Relaxed surfaces of Mn6Ga29 (P-1)

Miller indices refer to the conventional cell with roughly a = 6.3 Å, b = 9.9 Å, c = 18.9 Å, alpha = 90.5°, beta = 91.0°, gamma = 90.4°. A slab's termination, or an adsorbate's site, needn't be the most stable one. Unless it was free, the lattice is the bulk crystal's, which may come from another functional.

A (001) slab (58 Ga and 12 Mn atoms, net moment 0.9 μB), relaxed in r2SCAN with the first 35 atoms held:
70
Lattice="6.2412 0 0 -0.0974 9.9981 0 0 0 32.1529" pbc="T T F"
Ga 4.595 9.799 11.809
Mn 2.709 1.323 12.141
Ga 2.533 4.01 12.124
Mn 2.749 8.203 12.282
Ga 0.707 9.677 12.416
Ga 3.767 6.107 13.141
Ga 6.182 4.606 13.329
Ga 1.106 2.166 13.737
Ga 4.263 2.215 13.7
Ga 1.15 7.156 13.751
Ga 4.872 8.303 14.159
Ga 2.821 9.853 14.169
Ga 3.773 4.52 15.134
Mn 5.67 6.186 15.171
Mn 5.773 3.061 15.329
Ga 5.866 0.407 15.424
Ga 1.423 4.681 15.636
Ga 2.091 9.794 16.469
Ga 0.815 7.493 16.622
Ga 4.154 7.231 16.733
Ga 4.192 2.1 16.87
Ga 1.079 2.245 16.979
Ga 5.491 4.682 17.226
Ga 2.204 5.724 18.023
Ga 4.475 9.645 18.024
Mn 2.519 8.114 18.314
Mn 2.621 1.21 18.508
Ga 2.936 3.6 18.799
Ga 0.567 9.677 18.798
Ga 5.89 4.642 19.596
Ga 4.061 7.08 19.843
Ga 0.948 7.225 19.952
Ga 0.985 2.094 20.089
Ga 4.325 1.832 20.2
Ga 2.951 9.528 20.353
Ga 0.408 4.658 7.082
Ga 2.692 9.747 7.456
Ga 1.387 2.237 7.596
Ga 3.851 2.476 7.589
Ga 1.862 6.627 7.558
Ga 4.251 7.637 7.815
Ga 3.908 4.937 8.538
Ga 0.502 8.736 8.494
Ga 5.163 0.524 8.78
Mn 5.809 3.157 8.932
Mn 5.943 6.315 9.065
Ga 1.638 4.704 9.708
Ga 2.537 9.703 10.124
Ga 1.163 2.058 10.467
Ga 4.305 2.313 10.681
Ga 4.306 7.28 10.657
Ga 1.208 7.232 10.757
Ga 5.454 4.736 10.986
Ga 3.723 4.68 21.219
Ga 5.539 8.944 21.359
Mn 5.614 6.26 21.47
Mn 5.722 3.146 21.662
Ga 1.371 4.827 21.724
Ga 2.226 9.372 22.629
Ga 0.188 0.979 22.771
Ga 3.971 2.169 23.125
Ga 0.801 7.104 23.229
Ga 4.276 7.344 23.183
Ga 5.132 4.707 23.594
Ga 1.224 3.221 23.801
Ga 2.663 5.38 24.279
Mn 2.271 1.054 24.531
Ga 4.313 9.791 24.606
Mn 2.498 7.975 24.791
Ga 0.413 9.292 25.004

A (001) slab (58 Ga and 12 Mn atoms, net moment 0.7 μB), relaxed in r2SCAN with the first 35 atoms held:
70
Lattice="6.2412 0 0 -0.0974 9.9981 0 0 0 32.13" pbc="T T F"
Ga 4.051 4.868 11.857
Ga 5.849 9.142 12.069
Mn 5.943 6.489 12.164
Mn 6.046 3.363 12.322
Ga 1.702 5.029 12.359
Ga 0.602 1.246 13.334
Ga 2.556 9.694 13.324
Ga 4.324 2.393 13.742
Ga 1.211 7.334 13.793
Ga 4.369 7.383 13.756
Ga 5.533 4.943 14.164
Ga 1.707 3.442 14.352
Ga 4.67 9.871 15.077
Mn 2.725 1.346 15.211
Ga 2.941 5.539 15.369
Mn 2.765 8.226 15.352
Ga 0.782 9.748 15.684
Ga -0.011 4.823 16.494
Ga 4.154 2.622 16.647
Ga 1.279 2.355 16.847
Ga 1.195 7.239 16.879
Ga 4.351 7.375 16.947
Ga 3.04 9.836 17.262
Ga 5.569 0.823 17.962
Ga 3.881 4.859 18.004
Mn 5.842 3.229 18.363
Mn 5.874 6.32 18.484
Ga 1.593 4.69 18.843
Ga 6.147 8.726 18.885
Ga 2.337 9.711 19.585
Ga 1.123 2.175 19.9
Ga 4.279 2.31 19.968
Ga 4.195 7.194 20
Ga 1.32 6.927 20.2
Ga 5.485 4.726 20.353
Ga 2.024 0.285 7.112
Ga 0.625 8.17 7.407
Ga 5.804 4.884 7.571
Ga 4.513 7.183 7.583
Ga 1.295 2.807 7.825
Ga 4.964 2.373 7.912
Ga 1.917 5.901 8.294
Ga 4.778 9.804 8.495
Mn 2.761 8.326 8.912
Mn 2.972 1.492 9.113
Ga 3.427 4.125 9.195
Ga 0.819 9.921 9.714
Ga 6.12 4.834 10.175
Ga 4.35 7.272 10.506
Ga 1.278 7.364 10.606
Ga 1.31 2.416 10.727
Ga 4.558 2.2 10.879
Ga 3.311 9.774 10.996
Ga 4.59 9.85 21.282
Mn 2.713 1.317 21.471
Ga 2.439 3.945 21.584
Mn 2.752 8.207 21.64
Ga 0.722 9.704 21.763
Ga 3.642 6.039 22.632
Ga 6.096 4.431 22.656
Ga 4.197 2.346 23.066
Ga 1.228 7.255 23.271
Ga 1.343 2.015 23.394
Ga 4.879 8.297 23.429
Ga 2.751 9.801 23.735
Mn 5.642 6.145 24.512
Ga 5.382 0.565 24.709
Mn 5.848 3.018 24.775
Ga 3.833 4.443 24.807
Ga 1.449 4.806 24.884
